Relaxed structures from a DFT study of N on Si's site next to S on Si's site in Si (Fd-3m)

They can include metastable forms, forms that only their symmetry keeps from distorting, and reference structures, such as a clean host or a free molecule. Many lattices were held, and may come from another functional. Learned potentials proposed many of the starting structures, and made any amorphous part.

A supercell with the defect (1 N, 1 S and 214 Si atoms, net moment 1 μB), relaxed in r2SCAN:
216
Lattice="16.3327 0 0 0 0 16.3327 0 -16.3327 0" pbc="T T T"
Si 11.632 -15.591 0.623
Si 6.242 -15.803 0.687
Si 0.685 -15.656 0.68
Si 3.446 -12.978 0.685
Si 8.852 -12.939 0.677
Si 14.308 -12.914 0.676
Si 0.686 -10.202 0.685
Si 6.127 -10.219 0.686
Si 11.565 -10.203 0.68
Si 3.402 -7.487 0.694
Si 8.833 -7.481 0.692
Si 14.243 -7.442 0.685
Si 0.67 -4.762 0.685
Si 6.115 -4.774 0.725
Si 11.419 -4.647 0.687
Si 3.408 -2.055 0.692
Si 14.283 -2.037 0.677
N 8.472 -2.417 1.055
Si 9.844 -3.273 1.913
Si 7.615 -1.044 1.913
Si 4.842 -14.375 2.026
Si 10.194 -14.341 2.004
Si 15.647 -14.298 2.033
Si 2.058 -11.596 2.032
Si 7.49 -11.581 2.042
Si 12.923 -11.575 2.033
Si 4.754 -8.866 2.047
Si 10.2 -8.846 2.041
Si 15.625 -8.831 2.032
Si 2.022 -6.134 2.047
Si 12.847 -6.046 2.026
Si 15.641 -3.399 2.042
Si 2.043 -0.688 2.041
Si 12.88 -0.695 2.004
Si 7.453 -6.155 2.074
Si 4.734 -3.435 2.074
Si 8.842 -15.802 3.285
Si 11.42 -2.047 3.285
Si 3.42 -15.669 3.394
Si 14.259 -15.66 3.374
Si 6.138 -12.964 3.392
Si 11.562 -12.963 3.373
Si 0.681 -12.942 3.397
Si 3.399 -10.23 3.407
Si 8.846 -10.216 3.403
Si 14.28 -10.207 3.397
Si 0.658 -7.49 3.407
Si 6.103 -7.518 3.427
Si 11.552 -7.469 3.394
Si 3.371 -4.786 3.426
Si 8.801 -4.77 3.411
Si 14.258 -4.751 3.392
Si 6.119 -2.087 3.411
Si 0.673 -2.043 3.403
Si 7.505 -14.375 4.686
Si 10.21 -11.589 4.746
Si 12.847 -3.383 4.687
Si 15.633 -0.679 4.746
Si 2.054 -14.302 4.751
Si 12.925 -14.296 4.753
Si 4.773 -11.594 4.758
Si 15.654 -11.568 4.752
Si 2.034 -8.854 4.762
Si 7.483 -8.865 4.775
Si 12.92 -8.835 4.751
Si 4.749 -6.139 4.78
Si 10.192 -6.115 4.756
Si 15.628 -6.116 4.758
Si 2.024 -3.406 4.775
Si 7.455 -3.434 4.796
Si 4.774 -0.696 4.756
Si 10.203 -0.685 4.757
Si 0.682 -15.661 6.11
Si 6.137 -15.669 6.109
Si 11.565 -15.657 6.117
Si 8.846 -12.977 6.082
Si 3.407 -12.944 6.125
Si 14.292 -12.93 6.111
Si 0.677 -10.212 6.125
Si 6.125 -10.23 6.132
Si 11.56 -10.206 6.11
Si 3.391 -7.498 6.138
Si 8.835 -7.482 6.125
Si 14.278 -7.481 6.125
Si 0.659 -4.764 6.132
Si 11.552 -4.752 6.109
Si 3.406 -2.053 6.125
Si 8.837 -2.052 6.121
Si 14.244 -2.043 6.082
Si 6.103 -4.785 6.158
Si 4.78 -14.305 7.478
Si 10.209 -14.296 7.476
Si 15.663 -14.288 7.468
Si 2.048 -11.572 7.481
Si 7.497 -11.598 7.472
Si 12.933 -11.559 7.468
Si 4.766 -8.856 7.494
Si 10.205 -8.839 7.481
Si 15.649 -8.841 7.481
Si 2.032 -6.123 7.494
Si 7.479 -6.136 7.507
Si 12.917 -6.109 7.478
Si 4.753 -3.409 7.507
Si 10.199 -3.402 7.487
Si 15.624 -3.391 7.472
Si 2.049 -0.683 7.48
Si 7.487 -0.689 7.487
Si 12.925 -0.679 7.476
Si 3.421 -15.665 8.85
Si 8.849 -15.656 8.843
Si 14.302 -15.651 8.825
Si 0.688 -12.933 8.842
Si 6.134 -12.945 8.849
Si 11.57 -12.92 8.825
Si 8.842 -10.201 8.841
Si 14.289 -10.201 8.842
Si 11.556 -7.468 8.85
Si 14.277 -4.755 8.849
Si 0.688 -2.046 8.841
Si 11.565 -2.04 8.843
Si 3.404 -10.214 8.852
Si 0.674 -7.485 8.852
Si 6.12 -7.494 8.87
Si 3.395 -4.768 8.87
Si 8.841 -4.762 8.856
Si 6.126 -2.047 8.856
Si 2.06 -14.292 10.199
Si 7.494 -14.303 10.217
Si 12.949 -14.273 10.176
Si 4.776 -11.573 10.208
Si 10.215 -11.555 10.192
Si 15.662 -11.559 10.197
Si 2.045 -8.844 10.21
Si 7.492 -8.835 10.237
Si 12.929 -8.829 10.199
Si 4.768 -6.121 10.233
Si 10.201 -6.107 10.23
Si 15.648 -6.113 10.208
Si 2.053 -3.396 10.237
Si 7.485 -3.403 10.221
Si 12.918 -3.394 10.216
Si 4.781 -0.688 10.23
Si 10.21 -0.678 10.206
Si 15.666 -0.674 10.192
Si 11.59 -15.631 11.531
Si 0.7 -15.655 11.558
Si 6.153 -15.667 11.603
Si 3.417 -12.936 11.571
Si 8.85 -12.916 11.552
Si 14.302 -12.92 11.557
Si 0.685 -10.203 11.571
Si 6.13 -10.214 11.582
Si 11.567 -10.188 11.558
Si 3.401 -7.487 11.583
Si 14.286 -7.471 11.571
Si 8.838 -7.444 11.618
Si 0.675 -4.759 11.582
Si 6.134 -4.755 11.603
Si 11.555 -4.736 11.604
Si 3.445 -2.051 11.618
Si 8.85 -2.039 11.578
Si 14.305 -2.038 11.552
Si 4.775 -14.302 12.938
Si 15.683 -14.273 12.91
Si 10.258 -14.247 12.884
Si 2.059 -11.563 12.926
Si 7.494 -11.58 12.94
Si 12.948 -11.539 12.91
Si 4.774 -8.842 12.94
Si 10.205 -8.838 12.934
Si 15.658 -8.83 12.927
Si 2.046 -6.114 12.94
Si 12.919 -6.113 12.938
Si 15.641 -3.395 12.94
Si 2.05 -0.684 12.934
Si 12.975 -0.631 12.884
Si 7.499 -6.048 13.016
Si 4.84 -3.39 13.016
Si 10.19 -3.366 12.982
Si 7.522 -0.699 12.982
Si 8.904 -15.592 14.23
Si 11.629 -1.984 14.23
Si 3.409 -15.661 14.297
Si 14.328 -15.632 14.269
Si 6.153 -12.968 14.303
Si 0.701 -12.922 14.29
Si 11.59 -12.893 14.269
Si 3.417 -10.213 14.302
Si 8.846 -10.206 14.295
Si 14.299 -10.188 14.29
Si 0.676 -7.472 14.302
Si 6.13 -7.474 14.308
Si 11.56 -7.479 14.297
Si 3.415 -4.759 14.308
Si 14.254 -4.735 14.303
Si 0.683 -2.043 14.295
Si 8.84 -4.648 14.442
Si 6.24 -2.049 14.441
S 10.351 -0.538 15.509
Si 12.976 -14.245 15.601
Si 10.211 -11.567 15.649
Si 15.667 -11.554 15.642
Si 15.654 -0.677 15.649
Si 2.052 -14.297 15.652
Si 7.524 -14.344 15.67
Si 4.783 -11.592 15.655
Si 2.046 -8.843 15.654
Si 7.485 -8.849 15.661
Si 12.924 -8.836 15.652
Si 4.768 -6.12 15.667
Si 10.201 -6.119 15.659
Si 15.63 -6.106 15.655
Si 2.04 -3.404 15.661
Si 12.878 -3.364 15.67
Si 4.77 -0.688 15.659
Si 7.613 -3.275 16.016

A supercell with the defect (1 N, 1 S and 62 Si atoms, net moment 1 μB), relaxed in r2SCAN:
64
Lattice="10.8884 0 0 0 0 10.8885 0 -10.8885 0" pbc="T T T"
Si 0.697 -10.191 0.64
Si 6.154 -10.23 0.693
Si 3.401 -7.487 0.682
Si 8.833 -7.471 0.666
Si 6.108 -4.78 0.732
Si 0.658 -4.734 0.693
Si 3.417 -2.054 0.666
Si 8.841 -2.048 0.686
Si 4.802 -8.833 2.026
Si 10.255 -8.797 1.99
Si 2.055 -6.086 2.026
Si 2.092 -0.633 1.99
Si 7.508 -6.082 2.107
Si 4.807 -3.38 2.107
Si 10.189 -3.374 2.087
Si 7.514 -0.7 2.087
Si 8.898 -10.145 3.339
Si 0.744 -1.989 3.34
Si 3.442 -10.192 3.386
Si 6.153 -7.499 3.424
Si 0.696 -7.446 3.386
Si 3.389 -4.735 3.423
Si 8.835 -4.661 3.54
Si 6.227 -2.053 3.54
S 10.363 -0.526 4.609
Si 2.092 -8.797 4.715
Si 7.515 -8.892 4.782
Si 4.781 -6.107 4.76
Si 10.207 -6.118 4.765
Si 1.997 -3.374 4.783
Si 4.77 -0.681 4.765
Si 7.612 -3.276 5.126
Si 6.229 -10.345 6.137
Si 0.746 -10.144 6.074
Si 3.417 -7.472 6.136
Si 8.839 -7.49 6.132
Si 0.544 -4.66 6.137
Si 3.399 -2.049 6.132
Si 6.115 -4.774 6.17
N 8.462 -2.426 6.51
Si 9.847 -3.275 7.359
Si 7.614 -1.042 7.358
Si 4.808 -8.912 7.462
Si 10.19 -8.891 7.456
Si 7.457 -6.161 7.515
Si 1.977 -6.081 7.462
Si 4.728 -3.432 7.516
Si 1.998 -0.699 7.457
Si 8.836 -10.344 8.743
Si 0.544 -2.053 8.744
Si 3.392 -10.229 8.817
Si 0.66 -7.497 8.817
Si 6.108 -7.538 8.865
Si 3.351 -4.78 8.865
Si 8.802 -4.772 8.857
Si 6.116 -2.086 8.857
Si 7.509 -8.913 10.165
Si 2.057 -8.831 10.168
Si 4.759 -6.13 10.214
Si 10.209 -6.107 10.19
Si 1.976 -3.379 10.165
Si 7.458 -3.43 10.245
Si 4.782 -0.679 10.19
Si 10.208 -0.681 10.201

A supercell with the defect (1 N, 1 S and 62 Si atoms, net moment 1 μB), relaxed in HSE06:
64
Lattice="10.8884 0 0 0 0 10.8885 0 -10.8885 0" pbc="T T T"
Si 0.697 -10.191 0.639
Si 6.154 -10.231 0.694
Si 3.4 -7.488 0.683
Si 8.833 -7.47 0.665
Si 6.106 -4.782 0.735
Si 0.658 -4.734 0.694
Si 3.418 -2.055 0.666
Si 8.839 -2.049 0.687
Si 4.803 -8.833 2.026
Si 10.257 -8.794 1.988
Si 2.055 -6.085 2.026
Si 2.094 -0.631 1.988
Si 7.509 -6.082 2.109
Si 4.807 -3.379 2.109
Si 10.188 -3.373 2.088
Si 7.515 -0.7 2.088
Si 8.901 -10.143 3.337
Si 0.746 -1.986 3.338
Si 3.443 -10.192 3.386
Si 6.154 -7.5 3.425
Si 0.696 -7.445 3.386
Si 3.388 -4.735 3.425
Si 8.835 -4.661 3.543
Si 6.227 -2.053 3.543
S 10.374 -0.515 4.598
Si 2.094 -8.794 4.714
Si 7.515 -8.893 4.783
Si 4.782 -6.106 4.76
Si 10.207 -6.119 4.766
Si 1.996 -3.373 4.783
Si 4.77 -0.681 4.765
Si 7.613 -3.275 5.131
Si 6.229 -10.347 6.137
Si 0.746 -10.143 6.071
Si 3.418 -7.471 6.136
Si 8.838 -7.491 6.133
Si 0.541 -4.659 6.137
Si 3.398 -2.05 6.133
Si 6.115 -4.774 6.171
N 8.467 -2.421 6.505
Si 9.841 -3.274 7.358
Si 7.614 -1.047 7.358
Si 4.808 -8.913 7.461
Si 10.189 -8.892 7.455
Si 7.456 -6.162 7.517
Si 1.976 -6.08 7.462
Si 4.727 -3.433 7.517
Si 1.997 -0.7 7.456
Si 8.835 -10.347 8.742
Si 0.541 -2.054 8.743
Si 3.391 -10.23 8.817
Si 0.659 -7.498 8.817
Si 6.106 -7.54 8.866
Si 3.349 -4.782 8.866
Si 8.8 -4.772 8.857
Si 6.116 -2.089 8.857
Si 7.51 -8.914 10.164
Si 2.057 -8.832 10.167
Si 4.758 -6.13 10.215
Si 10.209 -6.106 10.189
Si 1.975 -3.379 10.164
Si 7.456 -3.432 10.247
Si 4.783 -0.68 10.189
Si 10.207 -0.682 10.201

A supercell with the defect (1 N, 1 S and 62 Si atoms, net moment 1 μB), relaxed in PBEsol:
64
Lattice="10.8884 0 0 0 0 10.8885 0 -10.8885 0" pbc="T T T"
Si 0.7 -10.189 0.634
Si 6.158 -10.231 0.695
Si 3.401 -7.487 0.682
Si 8.831 -7.471 0.665
Si 6.107 -4.781 0.737
Si 0.658 -4.73 0.695
Si 3.418 -2.058 0.665
Si 8.841 -2.047 0.686
Si 4.806 -8.831 2.024
Si 10.26 -8.794 1.986
Si 2.057 -6.082 2.024
Si 2.095 -0.628 1.986
Si 7.512 -6.08 2.11
Si 4.809 -3.376 2.11
Si 10.187 -3.373 2.091
Si 7.515 -0.702 2.091
Si 8.907 -10.145 3.34
Si 0.743 -1.981 3.341
Si 3.446 -10.191 3.384
Si 6.157 -7.501 3.424
Si 0.697 -7.442 3.384
Si 3.388 -4.731 3.424
Si 8.831 -4.658 3.545
Si 6.23 -2.058 3.545
S 10.355 -0.535 4.617
Si 2.094 -8.794 4.709
Si 7.515 -8.895 4.785
Si 4.781 -6.108 4.756
Si 10.207 -6.118 4.765
Si 1.994 -3.373 4.785
Si 4.77 -0.681 4.765
Si 7.611 -3.277 5.129
Si 6.232 -10.349 6.141
Si 0.744 -10.146 6.065
Si 3.417 -7.472 6.137
Si 8.839 -7.489 6.133
Si 0.54 -4.657 6.141
Si 3.4 -2.049 6.133
Si 6.113 -4.776 6.17
N 8.459 -2.429 6.512
Si 9.843 -3.276 7.359
Si 7.612 -1.046 7.359
Si 4.81 -8.913 7.458
Si 10.187 -8.894 7.456
Si 7.456 -6.162 7.517
Si 1.976 -6.079 7.458
Si 4.727 -3.432 7.517
Si 1.994 -0.701 7.456
Si 8.831 -10.349 8.739
Si 0.54 -2.058 8.74
Si 3.39 -10.229 8.813
Si 0.66 -7.498 8.813
Si 6.106 -7.541 8.867
Si 3.347 -4.782 8.866
Si 8.803 -4.774 8.859
Si 6.114 -2.086 8.859
Si 7.513 -8.915 10.163
Si 2.06 -8.829 10.163
Si 4.76 -6.128 10.214
Si 10.214 -6.107 10.19
Si 1.973 -3.376 10.162
Si 7.458 -3.431 10.247
Si 4.781 -0.675 10.191
Si 10.208 -0.68 10.2

A supercell with the defect (1 N, 1 S and 62 Si atoms, net moment 1 μB), relaxed in RPBE:
64
Lattice="10.8884 0 0 0 0 10.8885 0 -10.8885 0" pbc="T T T"
Si 0.699 -10.19 0.636
Si 6.156 -10.23 0.694
Si 3.401 -7.486 0.682
Si 8.831 -7.471 0.666
Si 6.107 -4.781 0.735
Si 0.658 -4.732 0.694
Si 3.418 -2.057 0.666
Si 8.841 -2.047 0.685
Si 4.804 -8.832 2.025
Si 10.258 -8.795 1.988
Si 2.056 -6.084 2.025
Si 2.094 -0.63 1.988
Si 7.51 -6.081 2.108
Si 4.807 -3.377 2.109
Si 10.187 -3.375 2.088
Si 7.513 -0.702 2.088
Si 8.9 -10.145 3.338
Si 0.744 -1.987 3.339
Si 3.445 -10.192 3.385
Si 6.155 -7.5 3.424
Si 0.696 -7.443 3.385
Si 3.388 -4.733 3.424
Si 8.83 -4.66 3.54
Si 6.228 -2.058 3.54
S 10.355 -0.534 4.617
Si 2.093 -8.795 4.712
Si 7.513 -8.893 4.784
Si 4.779 -6.109 4.758
Si 10.207 -6.117 4.765
Si 1.996 -3.375 4.784
Si 4.771 -0.682 4.765
Si 7.609 -3.279 5.12
Si 6.23 -10.345 6.141
Si 0.745 -10.145 6.072
Si 3.417 -7.473 6.139
Si 8.839 -7.489 6.132
Si 0.544 -4.659 6.141
Si 3.4 -2.049 6.132
Si 6.113 -4.776 6.168
N 8.466 -2.422 6.506
Si 9.852 -3.278 7.363
Si 7.61 -1.036 7.362
Si 4.809 -8.913 7.459
Si 10.188 -8.892 7.457
Si 7.457 -6.161 7.516
Si 1.977 -6.08 7.459
Si 4.728 -3.432 7.516
Si 1.997 -0.701 7.458
Si 8.831 -10.344 8.742
Si 0.545 -2.057 8.743
Si 3.391 -10.229 8.815
Si 0.66 -7.497 8.815
Si 6.107 -7.539 8.866
Si 3.349 -4.781 8.865
Si 8.804 -4.774 8.859
Si 6.114 -2.084 8.859
Si 7.512 -8.913 10.164
Si 2.059 -8.83 10.165
Si 4.759 -6.129 10.213
Si 10.212 -6.109 10.192
Si 1.975 -3.377 10.164
Si 7.458 -3.431 10.246
Si 4.78 -0.677 10.192
Si 10.208 -0.681 10.2
